Relaxed structures from a DFT study of the aqueous cleavage of the Si-O bond of SiF3-OSi(OH)F2 (a cluster model of SiO2) by HF2⁻; 3 further explicit waters

They can include metastable forms and fragments. Learned potentials proposed many of the starting structures.

The reactants' complex (7 F, 8 H, 5 O and 2 Si atoms, charge -1, singlet), relaxed in B3LYP-D4 in a continuum of water:
22
pbc="F F F"
O 1.162 -1.25 -0.696
Si 0.548 -2.241 0.353
F -0.569 -3.219 -0.251
F 1.643 -3.253 0.945
O -0.086 -1.538 1.678
Si -0.894 -0.436 2.477
F -0.842 1.022 1.866
F -0.22 -0.29 3.912
F -2.393 -0.838 2.788
F 0.383 -0.691 -2.835
F -2.211 -0.545 0.043
O -1.484 0.876 -1.748
O 0.031 2.822 -0.665
O 2.008 1.178 0.237
H 0.756 -0.981 -1.835
H -1.896 0.077 -0.721
H -0.952 1.63 -1.369
H -0.831 0.337 -2.258
H 0.393 3.416 -1.34
H 0.804 2.285 -0.349
H 2.895 1.349 -0.114
H 1.756 0.289 -0.116

The products' complex (7 F, 8 H, 5 O and 2 Si atoms, charge -1, singlet), relaxed in B3LYP-D4 in a continuum of water:
22
pbc="F F F"
O -0.318 2.118 -0.709
Si 1.258 1.997 -1.004
F 2.052 2.709 0.185
F 1.645 2.879 -2.281
O 1.823 0.502 -1.177
Si -1.385 -1.646 -0.553
F -2.791 -1.755 0.357
F -0.885 -3.185 -0.109
F 0.1 -1.424 -1.408
F -1.783 -0.011 -0.944
F -2.138 -2.195 -1.945
O -1.052 1.354 2.011
O 2.09 -1.092 1.247
O -0.532 -1.012 0.973
H -0.911 1.333 -0.852
H 2.482 -1.971 1.123
H -0.791 -0.118 1.355
H -0.926 1.951 1.251
H 2.376 -0.574 0.472
H 1.19 -0.249 -1.329
H 0.467 -1.097 1.051
H -1.972 1.486 2.288

An intermediate (7 F, 8 H, 5 O and 2 Si atoms, charge -1, singlet), relaxed in B3LYP-D4 in a continuum of water:
22
pbc="F F F"
O -0.321 2.8 -0.006
Si -0.869 1.725 1.035
F 0.242 1.4 2.153
F -2.067 2.412 1.842
O -1.361 0.349 0.375
Si -1.846 -1.179 0.797
F -0.683 -2.296 1.102
F -1.825 -1.657 -0.835
F -3.427 -1.573 0.85
F 1.735 2.279 -1.302
F -1.894 -0.803 2.438
O 0.229 -1.252 -2.569
O 1.926 -0.956 1.262
O 2.107 -0.068 -1.209
H 0.519 2.61 -0.556
H 1.37 -0.521 -1.74
H -0.094 -0.688 -3.289
H -0.545 -1.387 -1.98
H 1.188 -1.59 1.291
H 1.643 -0.228 1.84
H 1.94 1.014 -1.244
H 2.031 -0.391 -0.255

An intermediate (7 F, 8 H, 5 O and 2 Si atoms, charge -1, singlet), relaxed in B3LYP-D4 in a continuum of water:
22
pbc="F F F"
O 2.398 1.049 -0.146
Si 1.706 0.012 -1.177
F 2.245 0.378 -2.652
F 2.384 -1.426 -0.925
O 0.136 -0.013 -1.093
Si -1.246 -0.925 -1.677
F -0.3 -1.751 -2.819
F -1.62 0.297 -2.791
F -2.214 -0.098 -0.464
F -0.916 -2.161 -0.504
F -2.631 -1.788 -2.142
O 0.212 -1.58 1.828
O 0.649 2.475 1.396
O -1.117 0.568 1.731
H 1.808 1.596 0.428
H 1.007 2.809 2.236
H -0.471 1.336 1.607
H -0.054 -2.207 2.519
H 0.304 3.257 0.932
H -0.155 -1.936 0.983
H -0.549 -0.291 1.885
H -1.574 0.4 0.845

An intermediate (7 F, 8 H, 5 O and 2 Si atoms, charge -1, singlet), relaxed in B3LYP-D4 in a continuum of water:
22
pbc="F F F"
O 1.828 -0.295 2.008
Si 1.795 -1.176 0.68
F 3.23 -1.233 -0.014
F 1.526 -2.699 1.097
O 0.644 -0.816 -0.424
Si 0.627 0.756 -1.562
F 0.609 2.149 -2.478
F 1.908 1.272 -0.59
F 1.694 -0.035 -2.585
F -0.467 1.452 -0.412
F -0.685 0.064 -2.335
O -1.484 -2.013 -0.201
O 0.417 1.901 2.13
O -2.82 0.233 0.312
H 1.297 0.56 2.092
H 0.014 1.877 1.237
H -2.065 0.784 0.019
H -2.123 -1.262 -0.035
H -0.327 1.822 2.748
H -0.301 -1.375 -0.375
H -3.55 0.466 -0.282
H -1.766 -2.434 -1.029

An intermediate (7 F, 8 H, 5 O and 2 Si atoms, charge -1, singlet), relaxed in B3LYP-D4 in a continuum of water:
22
pbc="F F F"
O -0.577 3.316 -0.069
Si 0.339 2.437 -1.048
F 1.871 2.543 -0.587
F 0.334 3.136 -2.488
O -0.121 0.912 -1.129
Si 0.3 -0.566 -1.774
F -0.941 -1.307 -0.858
F 1.531 0.131 -2.719
F -0.472 -1.034 -3.136
F -2.257 2.055 1.467
F 0.187 -1.077 2.942
O -1.888 -0.282 1.443
O 1.397 -1.568 -1.01
O 1.281 -2.595 1.446
H -1.225 2.863 0.536
H -2.077 0.996 1.449
H -1.155 -0.525 2.059
H 0.788 -3.43 1.393
H 2.318 -1.445 -1.288
H 1.295 -2.226 0.518
H -1.587 -0.594 0.558
H 0.66 -1.74 2.296

An intermediate (7 F, 8 H, 5 O and 2 Si atoms, charge -1, singlet), relaxed in B3LYP-D4 in a continuum of water:
22
pbc="F F F"
O -2.083 -1.527 -1.005
Si -1.429 -0.145 -1.533
F -2.435 1.064 -1.197
F -1.479 -0.209 -3.136
O 0.021 0.111 -0.971
Si 1.283 1.286 -0.855
F 2.127 0.212 0.207
F 2.134 0.704 -2.177
F 2.439 2.466 -0.508
F 0.416 2.392 -1.792
F -0.91 -2.209 1.306
O 1.393 -2.215 0.808
O 0.367 1.961 0.687
O -1.114 0.4 2.153
H -1.73 -1.879 -0.154
H 1.657 -1.293 0.54
H 1.572 -2.784 0.041
H 0.168 -2.229 1.063
H -1.087 -0.55 1.911
H 0.931 2.465 1.296
H -0.192 1.322 1.239
H -2.046 0.658 2.076
